Relaxed surfaces of ZrTa3N6 (P21/m)

Miller indices refer to the conventional cell with roughly a = 8.6 Å, b = 3.1 Å, c = 8.8 Å, beta = 107.9°. A slab's termination, or an adsorbate's site, needn't be the most stable one. Unless it was free, the lattice is the bulk crystal's, which may come from another functional.

A (30-1) slab (48 N, 24 Ta and 8 Zr atoms), relaxed in r2SCAN:
80
Lattice="3.0845 0 0 0 24.9293 0 0 0 25.9635" pbc="T T F"
N 0.763 3.735 7.649
N 2.305 6.632 7.649
N 2.305 12.45 7.766
N 2.305 16.735 7.806
N 2.305 0.882 7.865
N 0.763 9.604 8.157
Ta 0.763 11.563 8.427
Ta 2.305 2.839 8.549
Ta 0.763 5.642 8.451
Zr 0.763 15.646 8.605
N 0.763 22.908 8.568
Ta 2.305 8.372 8.782
N 0.763 20.105 8.802
Ta 0.763 0.105 8.889
Ta 2.305 21.628 8.913
Zr 2.305 18.434 9.019
N 2.305 4.697 9.713
N 0.763 7.317 9.729
N 0.763 1.968 9.868
N 2.305 14.667 10.05
N 0.763 17.154 10.073
N 0.763 11.907 10.399
N 2.305 24.606 10.388
N 2.305 9.226 10.702
N 2.305 21.694 10.842
Ta 0.763 13.901 11.227
N 2.305 18.979 11.199
Ta 0.763 20.242 11.484
Zr 0.763 23.405 11.516
Zr 2.305 1.658 11.627
Ta 2.305 16.892 11.576
Ta 2.305 4.828 11.711
Ta 0.763 8.151 11.673
Ta 2.305 11.061 11.698
N 0.763 3.391 12.006
N 0.763 6.148 12.01
N 0.763 15.633 12.366
N 2.305 13.085 12.465
N 0.763 0.317 12.713
N 0.763 10.19 12.749
N 2.305 7.924 13.211
N 2.305 22.979 13.175
N 0.763 20.085 13.459
N 2.305 17.537 13.558
N 2.305 2.093 13.914
N 2.305 4.85 13.918
Ta 0.763 3.412 14.213
Ta 0.763 22.109 14.226
Ta 2.305 0.089 14.251
Zr 0.763 6.583 14.297
Ta 0.763 16.277 14.348
Zr 2.305 9.765 14.408
Ta 2.305 12.928 14.44
N 0.763 14.191 14.725
Ta 2.305 19.269 14.697
N 0.763 11.475 15.082
N 0.763 23.944 15.222
N 0.763 8.563 15.536
N 2.305 21.263 15.525
N 2.305 16.015 15.851
N 0.763 18.503 15.874
N 2.305 6.272 16.056
N 2.305 0.923 16.195
N 0.763 3.543 16.211
Zr 0.763 14.736 16.905
Ta 2.305 8.135 17.036
Ta 0.763 11.542 17.011
N 2.305 13.064 17.122
Ta 0.763 24.798 17.142
Zr 2.305 17.524 17.319
Ta 0.763 5.402 17.376
N 2.305 10.262 17.356
Ta 2.305 2.598 17.473
Ta 2.305 21.606 17.497
N 2.305 23.565 17.767
N 0.763 7.358 18.059
N 0.763 16.435 18.118
N 0.763 20.72 18.158
N 0.763 1.609 18.275
N 2.305 4.505 18.275

A (20-1) slab (36 N, 18 Ta and 6 Zr atoms), relaxed in r2SCAN:
60
Lattice="3.0845 0 0 0 16.9203 0 0 0 26.8388" pbc="T T F"
N 0.771 3.373 7.833
N 2.313 9.139 7.844
Zr 2.313 1.681 7.949
N 0.771 6.178 8.018
N 0.771 11.961 8.095
Ta 2.313 4.888 8.179
N 0.771 0.302 8.508
N 2.313 14.738 8.525
Ta 0.771 8.235 8.727
Ta 2.313 10.969 8.866
Ta 0.771 13.733 9.175
Ta 2.313 16.465 9.892
N 2.313 1.872 10.01
N 0.771 9.866 10.018
N 2.313 4.632 10.091
N 2.313 7.542 10.139
N 2.313 12.552 10.309
Ta 0.771 3.115 10.468
N 0.771 15.264 10.662
Zr 0.771 6.212 11.055
Zr 2.313 9.27 11.718
N 2.313 16.904 11.988
N 0.771 2.627 12.342
Ta 2.313 12.378 12.279
N 0.771 10.905 12.367
N 2.313 5.522 12.61
N 0.771 7.794 12.571
Ta 0.771 15.668 12.745
N 0.771 13.646 12.754
Ta 2.313 1.56 13.374
Ta 0.771 4.478 13.465
Ta 2.313 7.29 14.094
N 2.313 9.312 14.085
N 0.771 0.516 14.229
N 2.313 15.164 14.268
N 2.313 3.411 14.497
N 2.313 12.053 14.472
Ta 0.771 10.58 14.56
N 0.771 6.054 14.851
Zr 0.771 13.688 15.121
Zr 2.313 16.746 15.784
N 2.313 7.694 16.177
Ta 2.313 2.923 16.371
N 0.771 10.406 16.53
N 0.771 1.406 16.748
N 0.771 15.416 16.7
N 0.771 4.166 16.829
N 2.313 13.092 16.821
Ta 0.771 6.493 16.946
Ta 2.313 9.225 17.664
Ta 0.771 11.99 17.973
Ta 2.313 14.723 18.112
N 2.313 5.736 18.331
N 0.771 8.22 18.314
Ta 0.771 1.15 18.66
N 2.313 10.997 18.744
N 2.313 16.78 18.821
Zr 0.771 4.357 18.89
N 2.313 2.665 19.005
N 0.771 13.819 18.995

A (10-1) slab (24 N, 12 Ta and 4 Zr atoms), relaxed in r2SCAN with the first 16 atoms held:
40
Lattice="3.0845 0 0 0 10.1744 0 0 0 29.2088" pbc="T T F"
N 0.771 2.538 12.356
Ta 2.313 8.698 12.359
N 0.771 7.257 12.599
Ta 2.313 3.875 12.947
N 2.313 0.347 13.234
N 0.771 4.891 13.848
Ta 0.771 1.363 14.136
N 2.313 8.155 14.483
N 2.313 2.7 14.726
Ta 0.771 6.714 14.723
N 0.771 0.329 15.884
N 2.313 5.682 15.892
Zr 0.771 3.979 16.046
Ta 2.313 9.09 16.276
N 0.771 7.793 16.777
N 2.313 2.682 17.288
N 2.313 2.735 7.498
Ta 0.771 1.567 8.074
N 2.313 0.095 8.449
N 0.771 5.211 8.813
Ta 2.313 4.061 9.099
Zr 0.771 8.9 9.355
N 0.771 2.423 9.771
N 2.313 7.552 10.157
Ta 0.771 6.28 10.806
N 2.313 4.819 11.107
Zr 2.313 1.358 11.208
N 0.771 9.804 11.167
Ta 0.771 1.313 17.991
Zr 2.313 6.545 17.973
N 0.771 4.909 18.099
N 2.313 10.114 18.198
Ta 2.313 3.778 19.225
N 0.771 7.579 19.358
N 0.771 2.547 19.562
Ta 2.313 9.212 20.234
N 2.313 5.231 20.542
N 0.771 0.014 20.719
Ta 0.771 6.617 21.006
N 2.313 7.705 21.674

A (10-2) slab (36 N, 18 Ta and 6 Zr atoms), relaxed in r2SCAN:
60
Lattice="3.0845 0 0 0 16.6466 0 0 0 26.4901" pbc="T T F"
N 2.313 2.404 7.434
N 2.313 5.152 7.402
Ta 0.771 3.899 7.637
N 2.313 15.929 7.732
Zr 0.771 0.861 7.776
N 2.313 13.238 7.776
N 0.771 10.54 7.902
N 2.313 7.749 8.12
Ta 0.771 14.497 8.125
Ta 2.313 11.508 8.812
Ta 0.771 8.821 8.869
Ta 2.313 6.105 9.216
N 0.771 4.228 9.512
N 0.771 0.978 9.805
N 0.771 14.828 10.035
N 2.313 9.725 10.074
N 0.771 12.119 10.136
N 0.771 6.978 10.159
Zr 2.313 2.656 10.555
Ta 2.313 16.171 10.554
Ta 0.771 13.327 11.738
Zr 0.771 10.325 11.792
N 2.313 0.912 11.981
N 0.771 3.21 12.064
N 2.313 14.764 12.133
N 2.313 5.871 12.259
Ta 0.771 7.241 12.329
N 2.313 8.659 12.4
N 2.313 11.929 12.368
Ta 2.313 4.194 13.183
Ta 0.771 1.282 13.307
N 0.771 10.194 14.122
N 0.771 13.464 14.09
Ta 2.313 14.882 14.161
N 0.771 16.252 14.231
N 2.313 2.266 14.426
N 0.771 7.359 14.357
N 0.771 4.564 14.509
Zr 2.313 11.798 14.698
Ta 2.313 8.796 14.752
Zr 0.771 2.82 15.935
Ta 0.771 5.951 15.936
N 2.313 15.145 16.331
N 2.313 10.004 16.354
N 0.771 12.397 16.416
N 2.313 7.294 16.455
N 2.313 4.499 16.685
N 2.313 1.248 16.978
Ta 0.771 16.017 17.274
Ta 2.313 13.301 17.621
Ta 0.771 10.615 17.678
Ta 2.313 7.625 18.365
N 0.771 14.373 18.37
N 2.313 11.583 18.588
Zr 2.313 4.615 18.714
N 0.771 8.885 18.715
N 0.771 6.194 18.758
Ta 2.313 1.577 18.853
N 0.771 0.324 19.088
N 0.771 3.072 19.056
